Relaxed structures from a DFT study of one V atom on free-standing graphene with a six-atom hole (one ring)

They can include metastable forms and reference structures, such as a clean host or a free molecule. Learned potentials proposed many of the starting structures, and made any amorphous part.

A slab (C66V, net moment 3 μB), relaxed in r2SCAN+rVV10:
67
Lattice="14.7285 0 0 -7.3642 12.7552 0 0 0 14" pbc="T T F"
V 13.956 0.432 0.022
C 3.665 0.704 0.022
C 6.125 0.703 0.021
C 8.571 0.707 0.022
C 11.025 0.725 0.024
C 2.499 1.432 0.022
C 4.897 1.417 0.022
C 7.346 1.413 0.022
C 9.797 1.421 0.023
C 12.252 1.417 0.023
C -0.055 2.726 0.023
C 2.417 2.807 0.023
C 4.885 2.829 0.022
C 7.341 2.836 0.022
C 9.794 2.837 0.023
C 12.239 2.827 0.023
C -1.232 3.513 0.023
C 1.15 3.484 0.024
C 3.655 3.53 0.023
C 6.117 3.543 0.022
C 8.567 3.546 0.022
C 11.023 3.542 0.023
C -1.24 4.939 0.023
C 1.192 4.923 0.024
C 3.658 4.955 0.024
C 6.117 4.961 0.023
C 8.568 4.963 0.022
C 11.028 4.962 0.023
C -0.018 5.65 0.024
C -2.469 5.657 0.022
C 2.429 5.653 0.025
C 4.886 5.672 0.024
C 7.344 5.669 0.022
C 9.803 5.669 0.022
C -2.465 7.074 0.022
C -0.009 7.076 0.023
C 2.446 7.08 0.025
C 4.893 7.093 0.025
C 7.346 7.094 0.022
C 9.808 7.082 0.022
C -3.689 7.783 0.021
C -1.232 7.785 0.022
C 1.216 7.79 0.024
C 3.673 7.809 0.025
C 6.125 7.808 0.024
C 8.576 7.789 0.021
C -3.679 9.202 0.021
C -1.227 9.2 0.022
C 1.222 9.208 0.024
C 3.687 9.245 0.025
C 6.132 9.242 0.023
C 8.577 9.212 0.021
C -4.912 9.916 0.021
C -2.457 9.911 0.021
C -0.004 9.912 0.022
C 2.452 9.929 0.024
C 7.363 9.859 0.021
C 4.912 10 0.024
C -4.839 11.286 0.022
C -2.455 11.323 0.021
C -0.005 11.336 0.022
C 2.457 11.343 0.023
C 4.965 11.423 0.024
C -3.689 12.034 0.021
C -1.23 12.041 0.021
C 1.221 12.047 0.023
C 3.695 12.049 0.024

A slab (C66V), relaxed in r2SCAN+rVV10:
67
Lattice="14.7285 0 0 -7.3642 12.7552 0 0 0 14" pbc="T T F"
V -0.357 0.658 0.023
C 3.615 0.713 0.022
C 6.125 0.702 0.023
C 8.61 0.705 0.025
C 11.113 0.728 0.026
C 2.353 1.367 0.023
C 4.875 1.405 0.023
C 7.364 1.406 0.024
C 9.852 1.416 0.025
C 12.355 1.43 0.027
C -0.052 2.781 0.022
C 2.414 2.775 0.023
C 4.886 2.815 0.023
C 7.356 2.823 0.023
C 9.821 2.829 0.024
C 12.27 2.828 0.025
C -1.223 3.549 0.022
C 1.174 3.503 0.022
C 3.649 3.51 0.023
C 6.122 3.527 0.022
C 8.585 3.533 0.022
C 11.042 3.541 0.023
C 1.208 4.932 0.022
C 3.665 4.936 0.022
C 6.127 4.942 0.021
C 8.585 4.946 0.02
C -1.227 4.964 0.02
C 11.045 4.956 0.02
C -2.454 5.669 0.019
C -0.002 5.667 0.02
C 2.444 5.653 0.022
C 4.895 5.653 0.022
C 7.356 5.65 0.019
C 9.816 5.66 0.018
C -2.45 7.081 0.017
C 0.008 7.087 0.019
C 2.46 7.078 0.021
C 4.905 7.072 0.021
C 7.361 7.07 0.018
C 9.821 7.071 0.016
C -3.677 7.784 0.016
C -1.219 7.796 0.017
C 1.236 7.798 0.02
C 3.689 7.799 0.021
C 6.138 7.783 0.019
C 8.591 7.771 0.016
C -3.666 9.198 0.016
C -1.214 9.209 0.018
C 1.244 9.214 0.02
C 3.705 9.231 0.021
C 6.146 9.212 0.019
C 8.594 9.192 0.016
C 7.377 9.826 0.017
C -4.903 9.909 0.016
C -2.447 9.916 0.017
C 0.015 9.921 0.02
C 2.478 9.931 0.022
C 4.935 9.975 0.02
C -4.849 11.277 0.017
C -2.453 11.33 0.019
C 0.017 11.34 0.022
C 2.498 11.346 0.023
C 5 11.388 0.021
C -3.699 12.039 0.02
C -1.222 12.044 0.022
C 1.254 12.048 0.024
C 3.752 12.049 0.023

A slab (C66V), relaxed in r2SCAN+rVV10:
67
Lattice="14.7285 0 0 -7.3642 12.7552 0 0 0 14" pbc="T T F"
C 3.664 0.714 6.998
C 6.14 0.709 6.992
C 8.613 0.703 6.989
C 11.112 0.702 6.991
C 4.909 1.422 6.997
C 7.376 1.411 6.992
C 9.856 1.404 6.989
C 12.363 1.351 6.992
C 2.517 1.472 7.003
C 2.459 2.844 7.01
C 4.915 2.837 7.002
C 7.376 2.832 6.994
C 9.838 2.82 6.989
C 12.297 2.768 6.994
C 0.012 2.919 7.008
C -1.219 3.531 7.001
C 6.148 3.543 6.999
C 8.604 3.536 6.991
C 11.067 3.517 6.991
C 1.227 3.558 7.011
C 3.693 3.551 7.007
C 11.05 4.95 6.992
C -1.23 4.964 7
C 1.223 4.979 7.008
C 3.684 4.969 7.007
C 6.142 4.958 7
C 8.596 4.955 6.992
C -2.462 5.675 6.994
C -0.008 5.677 7.003
C 2.454 5.679 7.007
C 4.91 5.67 7.004
C 7.368 5.666 6.996
C 9.82 5.672 6.991
C -2.473 7.097 6.993
C -0.013 7.099 7
C 2.449 7.091 7.003
C 4.905 7.085 7.002
C 7.359 7.088 6.996
C 9.802 7.099 6.991
C -3.705 7.816 6.991
C -1.243 7.807 6.995
C 1.215 7.802 7
C 3.676 7.795 7.002
C 6.134 7.792 6.999
C 8.567 7.819 6.993
C -3.719 9.243 6.991
C -1.247 9.223 6.993
C 1.215 9.217 6.995
C 3.673 9.212 6.998
C 6.137 9.209 7
C 8.531 9.255 6.994
C -2.484 9.934 6.991
C -0.015 9.925 6.992
C 2.45 9.92 6.994
C 4.897 9.923 6.999
C -4.957 9.979 6.992
C 7.31 9.981 6.996
C -2.492 11.346 6.991
C -0.005 11.344 6.99
C 2.479 11.333 6.991
C 4.977 11.323 6.995
C -5.008 11.387 6.992
C -3.751 12.04 6.992
C -1.244 12.049 6.991
C 1.239 12.042 6.99
C 3.739 12.02 6.993
V 6.98 12.15 6.992
